Relaxed surfaces of Zr3Sc2In10Pb5 (F222)

Miller indices refer to the conventional cell with roughly a = 6.2 Å, b = 30.9 Å, c = 9.9 Å. A slab's termination, or an adsorbate's site, needn't be the most stable one. Unless it was free, the lattice is the bulk crystal's, which may come from another functional.

A (101) slab (40 In, 20 Pb, 8 Sc and 12 Zr atoms), relaxed in r2SCAN:
80
Lattice="5.8299 0 0 0 31.1367 0 0 0 22.8877" pbc="T T F"
Pb 2.904 17.251 7.075
Pb 2.961 23.518 7.12
Pb 2.903 10.95 7.154
In 5.814 15.534 7.224
In 0.065 21.847 7.239
Pb 2.928 4.791 7.282
In 5.829 9.233 7.341
In 5.756 28.027 7.301
Pb 2.939 29.727 7.292
In 5.744 3.068 7.351
In 2.941 20.323 7.417
In 2.9 14.027 7.462
In 2.922 26.504 7.475
In 2.913 1.569 7.564
In 2.932 7.766 7.609
Sc 0.059 18.732 7.616
Sc 0.044 12.411 7.672
Zr 0.1 24.955 7.749
Zr 0.076 6.158 7.833
Zr 0.08 31.123 7.843
In 4.586 17.048 9.899
In 4.57 23.311 9.933
In 4.556 10.793 9.989
In 1.889 12.409 10.045
In 1.917 18.629 9.972
In 4.543 4.622 10.109
Zr 1.671 9.359 10.141
Pb 4.69 14.002 10.083
Zr 1.69 15.566 10.059
Pb 4.697 20.266 10.058
Zr 1.697 21.762 10.075
In 1.886 24.856 10.084
Sc 1.647 27.997 10.102
In 4.567 29.54 10.086
Sc 1.635 3.12 10.156
In 1.829 6.186 10.203
Pb 4.684 7.764 10.247
Pb 4.677 26.475 10.175
In 1.858 31.089 10.198
Pb 4.67 1.562 10.25
Pb 0.3 17.131 12.637
Pb 0.285 23.332 12.641
Pb 0.292 10.907 12.713
In 3.111 15.52 12.69
Sc 3.334 18.688 12.732
In 3.14 21.754 12.685
Zr 3.298 24.927 12.747
Zr 3.279 -0.003 12.829
Pb 0.272 4.697 12.83
Zr 3.273 6.194 12.813
In 3.084 9.287 12.804
Sc 3.323 12.429 12.786
In 0.402 13.972 12.802
In 0.426 20.19 12.779
In 3.081 27.977 12.842
Pb 0.279 29.57 12.805
In 3.053 3.061 12.916
In 0.413 26.361 12.899
In 0.383 1.48 12.989
In 0.399 7.743 12.954
Zr 4.889 15.555 15.045
Zr 4.869 9.387 15.139
Zr 4.893 21.726 15.054
Sc 4.926 27.98 15.216
Sc 4.91 3.163 15.272
In 2.056 17.137 15.324
In 2.037 23.335 15.279
In 2.047 10.936 15.413
In 2.069 29.596 15.426
In 2.029 4.754 15.47
In 5.055 18.636 15.536
In 4.97 24.801 15.547
In 4.904 6.278 15.649
In 5.043 12.458 15.587
Pb 2.03 14.159 15.596
Pb 2.041 20.359 15.606
Pb 2.067 26.519 15.734
In 4.985 31.102 15.663
Pb 2.065 1.683 15.812
Pb 2.008 7.949 15.768

A (051) slab (40 In, 20 Pb, 8 Sc and 12 Zr atoms), relaxed in r2SCAN:
80
Lattice="6.215 0 0 0 29.166 0 0 0 22.9478" pbc="T T F"
Pb 4.804 18.688 7.136
Pb 4.8 1.225 7.183
Pb 4.773 12.962 7.22
In 3.14 4.085 7.327
Pb 4.766 7.102 7.257
In 3.031 10.012 7.304
In 3.11 21.573 7.274
Pb 4.746 24.615 7.287
In 3.025 27.514 7.295
In 3.071 15.862 7.374
In 1.574 7.04 7.493
In 1.578 18.742 7.539
In 1.558 24.508 7.471
In 1.584 1.304 7.603
In 1.575 12.944 7.557
Sc 6.158 10.059 7.693
Sc 6.155 27.539 7.71
Zr 0.048 4.229 7.813
Zr 6.191 15.889 7.823
Zr 0.022 21.729 7.794
In 4.613 2.849 10.013
In 4.588 20.343 9.965
In 6.173 0.157 10.136
Sc 3.111 5.805 10.082
In 6.181 6.039 10.133
In 4.609 8.743 10.051
In 6.154 11.816 10.099
In 4.619 14.533 10.067
Sc 3.097 23.299 10.094
In 6.164 23.539 10.123
Pb 1.592 26.32 10.118
In 4.623 26.255 10.094
Pb 1.57 8.85 10.151
Zr 3.079 11.673 10.171
Pb 1.571 14.639 10.206
Zr 3.108 17.47 10.181
In 6.178 17.7 10.165
Pb 1.552 20.497 10.206
Zr 3.098 29.159 10.166
Pb 1.558 3.011 10.258
Pb 4.659 4.433 12.742
Pb 4.678 10.291 12.742
Pb 4.665 21.919 12.69
In 3.057 1.391 12.825
In 3.071 7.23 12.783
Zr 0.001 7.46 12.767
In 3.047 13.115 12.849
Zr 6.187 13.258 12.777
Pb 4.678 16.08 12.797
In 3.073 18.892 12.815
In 3.066 24.774 12.812
Zr 6.206 24.938 12.781
Pb 4.699 27.777 12.83
Sc 6.204 1.632 12.854
In 1.511 10.397 12.881
In 1.502 16.188 12.897
Sc 0.004 19.126 12.866
In 1.506 22.081 12.935
In 1.515 27.841 12.854
In 1.481 4.587 12.983
Zr 3.084 9.042 15.125
Zr 3.155 20.702 15.134
Zr 3.129 3.201 15.154
Sc 3.047 26.557 15.238
Sc 3.05 14.872 15.255
In 4.692 23.626 15.345
In 4.685 6.189 15.409
In 4.683 11.987 15.391
In 4.666 0.422 15.477
In 4.682 17.89 15.455
In 6.179 9.069 15.574
In 6.138 14.918 15.644
In 0.032 20.845 15.621
Pb 1.638 0.315 15.661
In 0.002 3.358 15.674
Pb 1.666 11.968 15.728
Pb 1.659 17.829 15.691
In 6.132 26.582 15.653
Pb 1.696 6.242 15.812
Pb 1.693 23.706 15.764

A (001) slab (30 In, 15 Pb, 6 Sc and 9 Zr atoms), relaxed in r2SCAN with the first 20 atoms held:
60
Lattice="6.215 0 0 -3.1075 15.5684 0 0 0 27.3317" pbc="T T F"
In 4.661 1.529 12.433
Pb 1.554 1.586 12.433
In 1.554 4.693 12.433
Pb 4.661 4.657 12.433
In -1.554 7.784 12.433
Pb 1.554 7.784 12.433
Pb -1.554 10.912 12.433
In 1.554 10.875 12.433
In -1.554 14.039 12.433
Pb 1.554 13.983 12.433
In 0 0 14.899
Zr 3.107 0 14.899
Sc 0 3.123 14.899
In 3.107 3.118 14.899
In 0 6.223 14.899
Zr 3.107 6.227 14.899
Zr 0 9.342 14.899
In 3.107 9.345 14.899
Sc 3.107 12.446 14.899
In 0 12.451 14.899
Pb 4.699 1.528 7.059
Pb 1.532 4.693 7.051
Pb -1.554 7.784 7.097
Pb 1.576 10.876 7.051
Pb -1.591 14.04 7.059
In 1.573 1.556 7.713
In 4.647 4.67 7.7
In 1.554 7.784 7.723
In -1.539 10.898 7.7
In 1.535 14.012 7.713
In -0.006 3.107 9.744
In 3.114 12.461 9.744
In 3.107 0 9.779
In 3.108 6.239 9.773
In 0 9.329 9.773
Sc 3.101 3.13 10.021
Zr -0.006 6.208 10.044
Zr 3.114 9.36 10.044
Sc 0.006 12.439 10.021
Zr 0 0 10.06
In 1.596 1.5 17.393
Pb 1.528 4.66 17.444
In 4.637 4.718 17.364
Pb -1.554 7.784 17.448
In 1.554 7.784 17.41
In -1.529 10.85 17.364
Pb 1.579 10.908 17.444
In 1.511 14.068 17.393
Pb 4.704 1.601 17.453
Pb -1.596 13.968 17.453
Zr 0 0 19.689
Sc 3.129 3.178 19.706
Zr -0.029 6.167 19.686
Zr 3.137 9.401 19.686
Sc -0.022 12.39 19.706
In 3.107 0 20.229
In 3.077 6.304 20.241
In 0.031 9.265 20.241
In 0.016 3.086 20.267
In 3.091 12.482 20.267

A (010) slab (10 In, 5 Pb, 2 Sc and 3 Zr atoms), relaxed in r2SCAN with the first 8 atoms held:
20
Lattice="5.8299 0 0 -2.5172 5.2585 0 0 0 29.0365" pbc="T T F"
In 0 0 12.203
Sc 1.656 2.629 12.208
Pb -1.259 2.629 13.742
In 2.915 0 13.779
Zr 0 0 15.312
In 1.656 2.629 15.309
Pb 2.915 0 16.87
In -1.259 2.629 16.87
Pb -1.259 2.629 7.302
In 2.915 0 7.768
In 1.656 2.629 8.763
Zr 0 0 9.213
In -1.259 2.629 10.442
Pb 2.915 0 10.764
In 0 0 18.303
Zr 1.656 2.629 18.267
In 2.915 0 20.135
Pb -1.259 2.629 20.219
Sc 0 0 21.175
In 1.656 2.629 21.552

A (001) slab (60 In, 30 Pb, 12 Sc and 18 Zr atoms), relaxed in r2SCAN:
120
Lattice="6.215 0 0 0 31.1367 0 0 0 29.798" pbc="T T F"
Pb 4.661 7.784 7.04
Pb 1.637 4.558 7.083
Pb 1.471 11.011 7.083
Pb 4.72 1.51 7.182
Pb 4.602 14.059 7.182
In 1.554 7.784 7.613
In 4.754 4.603 7.681
In 4.568 10.965 7.681
In 1.587 1.395 7.769
In 1.52 14.173 7.769
In 6.009 15.823 9.508
In 3.314 30.882 9.508
In 2.994 18.733 9.6
In 6.208 21.885 9.607
In 3.115 24.82 9.607
In 0.113 27.972 9.6
In 0.109 3.102 9.741
In 3.135 6.225 9.674
In 6.187 9.343 9.674
In 2.999 12.466 9.741
Sc 3.206 3.084 10
Zr 0.018 6.214 9.971
Zr 3.09 9.354 9.971
Sc 6.116 12.484 10
Zr 2.97 15.619 10.018
Zr 0.137 31.086 10.018
Sc 6.097 18.807 10.144
Sc 3.226 27.898 10.144
Zr 3.103 21.758 10.176
Zr 0.005 24.947 10.176
In 4.786 1.492 12.342
In 1.609 4.667 12.339
Pb 1.554 7.784 12.344
In 4.661 7.784 12.337
In 1.499 10.902 12.339
In 4.537 14.077 12.342
Pb 1.704 1.5 12.352
Pb 4.723 4.66 12.368
Pb 4.6 10.908 12.368
Pb 1.404 14.068 12.352
In 1.419 17.129 12.42
Pb 4.513 17.194 12.389
Pb 1.513 20.263 12.416
Pb 4.661 23.353 12.413
Pb 1.595 26.442 12.416
Pb 4.81 29.511 12.389
In 1.689 29.576 12.42
In 4.616 20.297 12.506
In 1.554 23.353 12.453
In 4.706 26.408 12.506
Sc 0.07 3.132 14.833
Zr 3.138 6.196 14.81
Zr 6.184 9.372 14.81
Sc 3.037 12.436 14.833
In 0.106 0 14.899
Zr 3.216 0 14.899
In 3.177 3.096 14.866
In 0.031 6.249 14.863
In 3.077 9.32 14.863
In 6.146 12.473 14.866
In 3.001 15.568 14.899
Zr 6.106 15.568 14.899
In 6.146 18.664 14.932
In 3.077 21.817 14.935
In 0.031 24.888 14.935
In 3.177 28.041 14.932
Sc 3.037 18.701 14.965
Zr 6.184 21.764 14.988
Zr 3.138 24.941 14.988
Sc 0.07 28.004 14.965
In 4.706 4.729 17.292
In 1.554 7.784 17.345
In 4.616 10.839 17.292
In 1.689 1.56 17.378
Pb 4.81 1.626 17.41
Pb 1.595 4.695 17.382
Pb 4.661 7.784 17.385
Pb 1.513 10.874 17.382
Pb 4.513 13.943 17.41
In 1.419 14.008 17.378
Pb 1.404 17.068 17.446
Pb 4.6 20.228 17.43
Pb 4.723 26.477 17.43
Pb 1.704 29.637 17.446
In 4.537 17.06 17.456
In 1.499 20.235 17.459
Pb 1.554 23.353 17.454
In 4.661 23.353 17.461
In 1.609 26.47 17.459
In 4.786 29.645 17.456
Zr 0.005 6.189 19.622
Zr 3.103 9.379 19.622
Sc 3.226 3.238 19.654
Sc 6.097 12.33 19.654
Zr 0.137 0.051 19.78
Zr 2.97 15.518 19.78
Sc 6.116 18.652 19.798
Zr 3.09 21.782 19.827
Zr 0.018 24.923 19.827
Sc 3.206 28.053 19.798
In 2.999 18.671 20.057
In 6.187 21.793 20.124
In 3.135 24.912 20.124
In 0.109 28.035 20.057
In 0.113 3.165 20.198
In 3.115 6.317 20.191
In 6.208 9.252 20.191
In 2.994 12.403 20.198
In 3.314 0.254 20.29
In 6.009 15.314 20.29
In 1.52 16.964 22.029
In 1.587 29.741 22.029
In 4.568 20.171 22.117
In 4.754 26.534 22.117
In 1.554 23.353 22.185
Pb 4.602 17.078 22.616
Pb 4.72 29.627 22.616
Pb 1.471 20.126 22.715
Pb 1.637 26.579 22.715
Pb 4.661 23.353 22.758
